Relaxed structures from a DFT study of atomic C adsorbed on Si-terminated NbSi2(10-12)

They can include metastable forms and reference structures, such as a clean host or a free molecule. Learned potentials proposed many of the starting structures, and made any amorphous part.

A slab (CNb27Si60), relaxed in rev-vdW-DF2 with the first 45 atoms held:
88
Lattice="14.3393 0 0 -4.658 10.7008 0 0 0 20" pbc="T T F"
Si 10.837 1.617 6
Si 6.56 2.243 6.037
Si -0.275 5.184 6
Si 9.787 5.81 6.037
Si 2.952 8.751 6
Si -1.325 9.377 6.037
Si 13.782 0.504 6.487
Si 2.67 4.071 6.487
Si 5.897 7.638 6.487
Nb 8.364 0.541 6.881
Si 4.105 1.081 6.863
Nb 11.592 4.108 6.881
Si 7.332 4.648 6.863
Nb 0.479 7.674 6.881
Si 10.559 8.215 6.863
Nb 0.284 2.986 7.313
Nb 3.511 6.553 7.313
Nb 6.738 10.12 7.313
Nb 1.702 0.082 7.744
Nb 4.929 3.648 7.744
Nb 8.156 7.215 7.744
Si 9.119 3.031 7.763
Si -1.993 6.598 7.763
Si 1.234 10.165 7.763
Si 12.238 1.901 8.138
Si 1.126 5.468 8.138
Si 4.353 9.035 8.138
Si 6.803 2.023 8.588
Si 2.526 2.649 8.626
Si 10.03 5.59 8.588
Si 5.753 6.216 8.626
Si -1.082 9.157 8.588
Si 8.981 9.783 8.626
Si 9.748 0.911 9.076
Si -1.364 4.478 9.076
Si 1.863 8.045 9.076
Nb 4.331 0.947 9.47
Si 0.071 1.487 9.451
Nb 7.558 4.514 9.47
Si 3.298 5.054 9.451
Nb 10.785 8.081 9.47
Si 6.525 8.621 9.451
Nb 10.589 3.393 9.901
Nb -0.523 6.96 9.901
Nb 2.704 10.526 9.901
Nb 12.011 0.486 10.323
Si 5.09 3.435 10.341
Nb 0.887 4.065 10.318
Si 8.312 7.062 10.319
Nb 4.128 7.625 10.309
Si -2.802 10.563 10.326
Si 8.234 2.279 10.713
Si 11.481 5.887 10.713
Si 0.332 9.444 10.713
Si 12.833 3.073 11.18
Si 1.722 6.634 11.178
Si 4.956 10.193 11.18
Si 2.723 2.437 11.27
Si 9.11 4.948 11.309
Si 5.963 5.997 11.274
Si 9.193 9.546 11.27
Si 5.721 1.355 11.717
Si -2.189 8.462 11.715
Nb 0.296 1.378 12.049
Nb 3.542 4.957 12.043
Nb 6.78 8.502 12.061
Si 10.45 1.919 12.212
Si -0.662 5.456 12.228
Si 2.562 9.054 12.21
Nb 3.366 0.211 12.409
Nb 6.674 3.822 12.431
Nb 9.793 7.278 12.45
Nb 7.976 0.9 12.896
Nb 11.12 4.488 12.891
Nb 0.075 8.019 12.858
Si 12.259 0.232 12.972
Si 1.152 3.797 12.962
Si 4.309 7.393 12.95
C 8.774 5.003 13.135
Si 4.239 2.667 13.208
Si -3.694 9.751 13.223
Si 7.289 6.248 13.403
Si 12.735 2.585 13.575
Si 1.702 6.176 13.579
Si -2.179 6.888 13.622
Si 4.927 9.734 13.583
Si 1.033 10.441 13.612
Si 8.952 3.179 13.835

A slab (CNb27Si60), relaxed in rev-vdW-DF2 with the first 45 atoms held:
88
Lattice="14.3393 0 0 -4.658 10.7008 0 0 0 20" pbc="T T F"
Si 10.837 1.617 6
Si 6.56 2.243 6.037
Si -0.275 5.184 6
Si 9.787 5.81 6.037
Si 2.952 8.751 6
Si -1.325 9.377 6.037
Si 13.782 0.504 6.487
Si 2.67 4.071 6.487
Si 5.897 7.638 6.487
Nb 8.364 0.541 6.881
Si 4.105 1.081 6.863
Nb 11.592 4.108 6.881
Si 7.332 4.648 6.863
Nb 0.479 7.674 6.881
Si 10.559 8.215 6.863
Nb 0.284 2.986 7.313
Nb 3.511 6.553 7.313
Nb 6.738 10.12 7.313
Nb 1.702 0.082 7.744
Nb 4.929 3.648 7.744
Nb 8.156 7.215 7.744
Si 9.119 3.031 7.763
Si -1.993 6.598 7.763
Si 1.234 10.165 7.763
Si 12.238 1.901 8.138
Si 1.126 5.468 8.138
Si 4.353 9.035 8.138
Si 6.803 2.023 8.588
Si 2.526 2.649 8.626
Si 10.03 5.59 8.588
Si 5.753 6.216 8.626
Si -1.082 9.157 8.588
Si 8.981 9.783 8.626
Si 9.748 0.911 9.076
Si -1.364 4.478 9.076
Si 1.863 8.045 9.076
Nb 4.331 0.947 9.47
Si 0.071 1.487 9.451
Nb 7.558 4.514 9.47
Si 3.298 5.054 9.451
Nb 10.785 8.081 9.47
Si 6.525 8.621 9.451
Nb 10.589 3.393 9.901
Nb -0.523 6.96 9.901
Nb 2.704 10.526 9.901
Nb 12.01 0.486 10.306
Si 5.079 3.422 10.321
Nb 0.895 4.058 10.309
Si 8.325 7.003 10.326
Nb 4.112 7.621 10.297
Si -2.8 10.555 10.324
Si 8.225 2.293 10.702
Si 11.469 5.845 10.696
Si 0.338 9.436 10.71
Si 2.726 2.424 11.243
Si 12.831 3.047 11.161
Si 5.954 5.996 11.238
Si 1.726 6.629 11.18
Si 9.21 9.571 11.211
Si 4.955 10.17 11.157
Si 5.713 1.31 11.7
Si 8.938 4.863 11.689
Si -2.159 8.44 11.707
Nb 0.306 1.382 12.049
Nb 3.534 4.942 12.043
Nb 6.797 8.467 12.124
Si 10.459 1.902 12.216
Si -0.642 5.465 12.217
Si 2.582 9.031 12.217
Nb 3.368 0.198 12.405
Nb 6.586 3.737 12.411
Nb 9.78 7.351 12.48
Si 12.232 0.311 12.932
Nb 7.974 0.881 12.855
Si 1.159 3.803 12.946
Nb 11.191 4.466 12.862
Si 4.373 7.371 12.93
Nb 0.085 8.017 12.867
Si 4.186 2.614 13.202
Si -3.617 9.798 13.175
Si 7.186 5.972 13.444
C 8.045 7.546 13.542
Si 12.897 2.712 13.574
Si 8.936 3.276 13.619
Si 1.712 6.183 13.577
Si -2.168 6.849 13.624
Si 4.977 9.78 13.579
Si 1.044 10.427 13.604

A slab (CNb27Si60), relaxed in rev-vdW-DF2 with the first 45 atoms held:
88
Lattice="14.3393 0 0 -4.658 10.7008 0 0 0 20" pbc="T T F"
Si 10.837 1.617 6
Si 6.56 2.243 6.037
Si -0.275 5.184 6
Si 9.787 5.81 6.037
Si 2.952 8.751 6
Si -1.325 9.377 6.037
Si 13.782 0.504 6.487
Si 2.67 4.071 6.487
Si 5.897 7.638 6.487
Nb 8.364 0.541 6.881
Si 4.105 1.081 6.863
Nb 11.592 4.108 6.881
Si 7.332 4.648 6.863
Nb 0.479 7.674 6.881
Si 10.559 8.215 6.863
Nb 0.284 2.986 7.313
Nb 3.511 6.553 7.313
Nb 6.738 10.12 7.313
Nb 1.702 0.082 7.744
Nb 4.929 3.648 7.744
Nb 8.156 7.215 7.744
Si 9.119 3.031 7.763
Si -1.993 6.598 7.763
Si 1.234 10.165 7.763
Si 12.238 1.901 8.138
Si 1.126 5.468 8.138
Si 4.353 9.035 8.138
Si 6.803 2.023 8.588
Si 2.526 2.649 8.626
Si 10.03 5.59 8.588
Si 5.753 6.216 8.626
Si -1.082 9.157 8.588
Si 8.981 9.783 8.626
Si 9.748 0.911 9.076
Si -1.364 4.478 9.076
Si 1.863 8.045 9.076
Nb 4.331 0.947 9.47
Si 0.071 1.487 9.451
Nb 7.558 4.514 9.47
Si 3.298 5.054 9.451
Nb 10.785 8.081 9.47
Si 6.525 8.621 9.451
Nb 10.589 3.393 9.901
Nb -0.523 6.96 9.901
Nb 2.704 10.526 9.901
Nb 11.986 0.485 10.32
Si 5.08 3.421 10.324
Nb 0.891 4.047 10.31
Si 8.303 6.983 10.319
Nb 4.116 7.62 10.301
Si -2.784 10.573 10.33
Si 8.218 2.311 10.715
Si 11.442 5.867 10.733
Si 0.347 9.437 10.713
Si 9.213 9.579 11.027
Si 12.852 3.04 11.212
Si 1.731 6.618 11.172
Si 4.957 10.188 11.178
Si 2.718 2.412 11.276
Si 5.956 6.002 11.253
Si 5.723 1.325 11.712
Si 8.948 4.93 11.732
Si -2.142 8.441 11.654
Nb 3.546 4.937 12.047
Nb 6.79 8.505 12.037
Nb 0.301 1.26 12.068
Si 10.416 1.926 12.152
Si -0.642 5.445 12.215
Si 2.595 9.013 12.206
Nb 3.398 0.182 12.419
Nb 6.587 3.78 12.4
Nb 9.767 7.446 12.432
Nb 7.985 0.875 12.867
Si 1.146 3.714 12.946
Nb 11.207 4.421 12.862
Si 4.418 7.363 12.936
Nb 0.083 7.995 12.858
C 9.334 9.759 12.937
Si 12.342 0.138 12.986
Si 4.208 2.615 13.22
Si 7.416 6.192 13.24
Si 12.704 2.463 13.61
Si 8.913 3.294 13.609
Si 1.673 6.116 13.56
Si -2.244 6.878 13.611
Si -3.257 9.586 13.588
Si 4.972 9.744 13.584
Si 1.074 10.405 13.604

A slab (CNb27Si60), relaxed in rev-vdW-DF2 with the first 45 atoms held:
88
Lattice="14.3393 0 0 -4.658 10.7008 0 0 0 20" pbc="T T F"
Si 10.837 1.617 6
Si 6.56 2.243 6.037
Si -0.275 5.184 6
Si 9.787 5.81 6.037
Si 2.952 8.751 6
Si -1.325 9.377 6.037
Si 13.782 0.504 6.487
Si 2.67 4.071 6.487
Si 5.897 7.638 6.487
Nb 8.364 0.541 6.881
Si 4.105 1.081 6.863
Nb 11.592 4.108 6.881
Si 7.332 4.648 6.863
Nb 0.479 7.674 6.881
Si 10.559 8.215 6.863
Nb 0.284 2.986 7.313
Nb 3.511 6.553 7.313
Nb 6.738 10.12 7.313
Nb 1.702 0.082 7.744
Nb 4.929 3.648 7.744
Nb 8.156 7.215 7.744
Si 9.119 3.031 7.763
Si -1.993 6.598 7.763
Si 1.234 10.165 7.763
Si 12.238 1.901 8.138
Si 1.126 5.468 8.138
Si 4.353 9.035 8.138
Si 6.803 2.023 8.588
Si 2.526 2.649 8.626
Si 10.03 5.59 8.588
Si 5.753 6.216 8.626
Si -1.082 9.157 8.588
Si 8.981 9.783 8.626
Si 9.748 0.911 9.076
Si -1.364 4.478 9.076
Si 1.863 8.045 9.076
Nb 4.331 0.947 9.47
Si 0.071 1.487 9.451
Nb 7.558 4.514 9.47
Si 3.298 5.054 9.451
Nb 10.785 8.081 9.47
Si 6.525 8.621 9.451
Nb 10.589 3.393 9.901
Nb -0.523 6.96 9.901
Nb 2.704 10.526 9.901
Nb 12.012 0.502 10.306
Si 5.098 3.426 10.334
Nb 0.89 4.061 10.313
Si 8.321 7.002 10.326
Nb 4.12 7.615 10.309
Si -2.798 10.559 10.323
Si 8.215 2.299 10.74
Si 11.442 5.877 10.713
Si 0.337 9.435 10.713
Si 2.714 2.417 11.248
Si 12.834 3.064 11.17
Si 1.713 6.628 11.173
Si 9.213 9.579 11.233
Si 4.945 10.177 11.239
Si 5.985 6.009 11.264
Si 5.735 1.332 11.742
Si 8.918 4.886 11.706
Si -2.198 8.466 11.721
Nb 6.8 8.538 11.949
Nb 3.514 4.931 12.005
Nb 0.302 1.378 12.052
Si 10.441 1.948 12.187
Si -0.675 5.472 12.204
Si 2.582 9.033 12.215
Nb 3.359 0.199 12.411
Nb 6.556 3.776 12.448
Nb 9.785 7.346 12.427
Si 12.194 0.314 12.942
Nb 8.019 0.849 12.885
Si 1.142 3.832 12.943
Nb 11.175 4.476 12.865
Nb 0.07 8.016 12.865
Si 4.18 7.289 12.985
Si 4.184 2.636 13.204
Si -3.711 9.757 13.241
Si 7.068 6.496 13.516
Si 12.878 2.702 13.581
Si 8.909 3.292 13.621
Si 1.762 6.211 13.586
Si -2.21 6.885 13.611
Si 1.047 10.41 13.61
C 5.715 7.902 13.83
Si 5.345 9.766 13.807

A slab (CNb27Si60), relaxed in rev-vdW-DF2 with the first 45 atoms held:
88
Lattice="14.3393 0 0 -4.658 10.7008 0 0 0 20" pbc="T T F"
Si 10.837 1.617 6
Si 6.56 2.243 6.037
Si -0.275 5.184 6
Si 9.787 5.81 6.037
Si 2.952 8.751 6
Si -1.325 9.377 6.037
Si 13.782 0.504 6.487
Si 2.67 4.071 6.487
Si 5.897 7.638 6.487
Nb 8.364 0.541 6.881
Si 4.105 1.081 6.863
Nb 11.592 4.108 6.881
Si 7.332 4.648 6.863
Nb 0.479 7.674 6.881
Si 10.559 8.215 6.863
Nb 0.284 2.986 7.313
Nb 3.511 6.553 7.313
Nb 6.738 10.12 7.313
Nb 1.702 0.082 7.744
Nb 4.929 3.648 7.744
Nb 8.156 7.215 7.744
Si 9.119 3.031 7.763
Si -1.993 6.598 7.763
Si 1.234 10.165 7.763
Si 12.238 1.901 8.138
Si 1.126 5.468 8.138
Si 4.353 9.035 8.138
Si 6.803 2.023 8.588
Si 2.526 2.649 8.626
Si 10.03 5.59 8.588
Si 5.753 6.216 8.626
Si -1.082 9.157 8.588
Si 8.981 9.783 8.626
Si 9.748 0.911 9.076
Si -1.364 4.478 9.076
Si 1.863 8.045 9.076
Nb 4.331 0.947 9.47
Si 0.071 1.487 9.451
Nb 7.558 4.514 9.47
Si 3.298 5.054 9.451
Nb 10.785 8.081 9.47
Si 6.525 8.621 9.451
Nb 10.589 3.393 9.901
Nb -0.523 6.96 9.901
Nb 2.704 10.526 9.901
Nb 12.011 0.499 10.307
Si 5.108 3.425 10.314
Nb 0.881 4.065 10.304
Si 8.312 6.989 10.319
Nb 4.122 7.631 10.328
Si -2.794 10.56 10.319
Si 8.225 2.294 10.709
Si 11.447 5.863 10.706
Si 0.333 9.432 10.715
Si 4.952 10.176 11.147
Si 12.832 3.045 11.152
Si 5.982 6.005 11.226
Si 1.702 6.63 11.204
Si 9.189 9.562 11.241
Si 2.691 2.444 11.283
Si 5.697 1.317 11.705
Si 8.929 4.883 11.708
Si -2.18 8.455 11.709
Nb 6.78 8.522 12.041
Nb 0.299 1.378 12.051
Nb 3.547 4.996 12.116
Si -0.718 5.465 12.149
Si 10.465 1.925 12.223
Si 2.537 9.035 12.174
Nb 3.355 0.199 12.396
Nb 6.587 3.757 12.404
Nb 9.818 7.325 12.405
Si 12.296 0.353 12.933
Nb 7.96 0.9 12.863
Nb 11.18 4.462 12.863
Nb 0.074 8.007 12.865
Si 1.122 3.95 12.956
Si 4.498 7.639 13.005
Si 4.195 2.608 13.212
Si 7.449 6.212 13.206
Si -3.69 9.762 13.209
Si 13.023 2.847 13.573
Si 8.91 3.307 13.619
Si -2.19 6.86 13.623
Si 5.307 10.174 13.567
Si 1.04 10.411 13.612
Si 1.802 6.282 13.804
C 3.625 6.272 13.788
